Relaxed point defects in AsP2Al3 (Imm2)

Each is one defect in a periodic cell, named by the atoms that it adds and removes. Nearby atoms may have rearranged, and its site needn't be the most stable one. Unless it was free, the lattice is the bulk crystal's, which may come from another functional.

One interstitial H atom (Al24As8HP16, charge +1), loosely relaxed in r2SCAN+rVV10:
49
Lattice="0 -7.8266 5.5298 0 7.8266 5.5298 -11.7417 0 0" pbc="T T T"
P -7.836 0.01 0.016
P -3.907 0.011 0.017
As -0.001 0.177 0.204
Al -5.872 0.012 1.346
Al -9.648 0.034 1.518
Al -2.095 0.035 1.518
P -9.776 -1.962 2.786
P -1.968 -1.961 2.786
As -5.872 -1.943 2.789
P -9.757 1.993 2.817
As -5.872 1.97 2.786
P -1.986 1.993 2.819
Al -0.001 -1.985 4.104
Al -0.001 1.919 4.102
Al -7.867 -5.863 4.195
Al -3.876 -5.863 4.195
Al -3.876 -1.951 4.195
Al -7.867 -1.95 4.194
Al -7.853 1.971 4.214
Al -3.892 1.97 4.214
Al -7.859 5.874 4.212
Al -3.884 5.874 4.213
P -7.828 -3.908 5.534
P -3.917 -3.909 5.535
P -7.827 0.005 5.539
P -3.916 0.004 5.539
H 0.001 6.486 5.466
As 0 -3.967 5.558
As -0.002 -0.029 5.556
P -7.821 3.926 5.55
P -3.922 3.925 5.55
As -0.001 3.88 5.565
Al -9.713 -3.923 6.941
Al -5.873 -3.904 6.873
Al -2.031 -3.924 6.94
Al -9.725 0.016 6.929
Al -5.872 0.004 6.874
Al -2.019 0.014 6.929
Al -5.872 3.926 6.889
Al -9.71 3.925 6.951
Al -2.033 3.925 6.951
P -9.738 -1.943 8.282
As -5.871 -1.948 8.322
P -2.006 -1.945 8.283
P -9.757 1.957 8.29
As -5.872 1.959 8.317
P -1.986 1.958 8.288
Al -0.001 -2.189 9.415
Al -0.002 1.967 9.532

One interstitial H atom (Al24As8HP16, charge -1), relaxed in r2SCAN+rVV10:
49
Lattice="0 -7.8266 5.5298 0 7.8266 5.5298 -11.7417 0 0" pbc="T T T"
Al -5.872 0.28 1.167
Al -9.732 0.01 1.385
Al -2.011 0.008 1.386
As -5.871 -1.824 2.673
P -9.756 1.972 2.747
P -1.985 1.97 2.749
P -9.783 -1.931 2.75
P -1.959 -1.933 2.751
As -5.871 1.963 2.919
Al -7.846 -1.915 4.123
Al -3.897 -1.919 4.123
Al 0.001 -1.941 4.085
Al 0.001 1.97 4.057
Al -7.808 -5.852 4.204
Al -3.917 -5.855 4.192
Al -7.895 1.972 4.232
Al -3.848 1.97 4.231
As 0 -7.797 5.521
P -7.885 -3.856 5.473
P -3.861 -3.864 5.47
As -0.003 -3.909 5.525
As -11.74 0.021 5.528
P -7.846 -0.003 5.531
P -3.895 -0.005 5.531
P -7.845 3.947 5.532
P -3.896 3.946 5.531
As 0 3.918 5.529
H -5.887 -5.836 5.706
Al -5.874 -4.223 6.655
Al -9.734 -3.889 6.919
Al -2.013 -3.894 6.918
Al -9.735 0.014 6.943
Al -5.871 -0.044 6.855
Al -2.004 0.009 6.94
Al -9.734 3.93 6.943
Al -2.007 3.929 6.942
Al -5.871 3.968 6.853
As -5.872 -2.086 8.191
As -5.867 1.965 8.24
P -1.958 -1.952 8.283
P -9.785 -1.948 8.284
P -9.747 1.973 8.288
P -1.983 1.968 8.283
Al -7.839 -1.967 9.648
Al -3.904 -1.967 9.649
Al -0.001 -1.943 9.619
Al -11.737 1.974 9.577
P -7.874 -0.023 11.006
P -3.87 -0.021 11.006

One interstitial H atom (Al48As16HP32, atomic moments summing to 0.5 μB), relaxed in r2SCAN+rVV10:
97
Lattice="0 -7.8266 11.0595 0 -7.8266 -11.0595 11.7417 -7.8266 0" pbc="T T T"
Al 5.871 -11.741 -9.739
As 5.871 -13.696 -8.29
P 9.773 -13.697 -8.299
P 1.964 -9.78 -8.302
As 5.871 -9.782 -8.291
Al 0 -9.783 -6.976
Al 0.001 -5.87 -6.981
Al 7.875 -13.695 -6.883
Al 3.861 -9.79 -6.888
P 7.835 -15.65 -5.534
As 11.735 -15.652 -5.529
As 0.006 -11.741 -5.529
P 3.906 -11.741 -5.534
P 7.835 -11.74 -5.534
As 11.735 -11.74 -5.529
P 3.879 -7.837 -5.539
Al 5.871 -7.772 -4.253
Al 5.871 -15.663 -4.209
Al 5.871 -11.732 -4.209
Al 9.734 -15.651 -4.121
Al 2.008 -11.741 -4.121
Al 9.733 -11.741 -4.121
Al 1.993 -7.834 -4.119
P 9.776 -17.605 -2.768
P 1.972 -13.696 -2.768
As 5.871 -13.698 -2.765
P 9.769 -13.696 -2.768
P 1.965 -9.787 -2.768
As 5.87 -9.756 -2.783
P 9.776 -9.787 -2.768
P 1.953 -5.869 -2.776
As 5.871 -5.872 -2.668
Al 7.867 -17.609 -1.367
Al 0.009 -13.696 -1.445
Al 3.871 -13.697 -1.353
Al 7.871 -13.696 -1.354
Al 11.732 -13.696 -1.445
Al 0 -9.783 -1.445
Al 3.873 -9.785 -1.366
Al 7.867 -9.785 -1.366
Al 0 -1.956 -1.446
Al 3.811 -5.869 -1.323
P 7.842 -19.557 0
P 3.907 -15.656 -0.007
P 7.834 -15.656 -0.007
As 0 -11.739 0.001
P 3.907 -11.737 -0.007
P 7.834 -11.737 -0.007
As -0.001 -7.826 0.001
P 3.9 -7.835 -0.001
P 7.841 -7.836 -0.001
As 0 -3.912 0.001
P 3.9 -3.903 0
As -0.001 0 0
Al 5.871 -15.649 1.32
Al 5.871 -11.743 1.321
Al 5.871 -7.824 1.32
Al 9.743 -19.565 1.414
Al 2.006 -15.65 1.406
Al 9.735 -15.651 1.406
Al 2.006 -11.742 1.406
Al 9.736 -11.742 1.406
Al 1.998 -7.828 1.413
Al 9.743 -7.828 1.413
Al 1.999 -3.911 1.413
P 9.778 -17.607 2.758
P 1.967 -13.696 2.757
As 5.871 -13.696 2.775
P 9.774 -13.696 2.757
P 1.963 -9.785 2.757
As 5.871 -9.783 2.768
P 9.778 -9.785 2.757
P 1.968 -5.869 2.76
Al 11.74 -13.697 4.079
Al 0 -9.783 4.083
Al 7.88 -17.615 4.172
Al 3.866 -13.696 4.184
Al 7.875 -13.695 4.184
Al 3.86 -9.776 4.171
Al 7.881 -9.774 4.171
Al 3.866 -5.87 4.176
P 7.862 -15.662 5.521
P 3.878 -11.728 5.519
P 7.864 -11.727 5.519
As 0.006 -7.825 5.531
P 3.906 -7.825 5.526
H 5.869 -13.686 6.155
Al 5.871 -11.8 6.801
Al 9.748 -15.661 6.94
Al 1.992 -11.731 6.94
Al 9.749 -11.731 6.94
Al 2.007 -7.824 6.938
P 9.788 -13.696 8.284
P 1.965 -9.779 8.292
As 5.871 -9.814 8.275
Al 7.93 -13.697 9.736
Al 3.874 -9.782 9.693
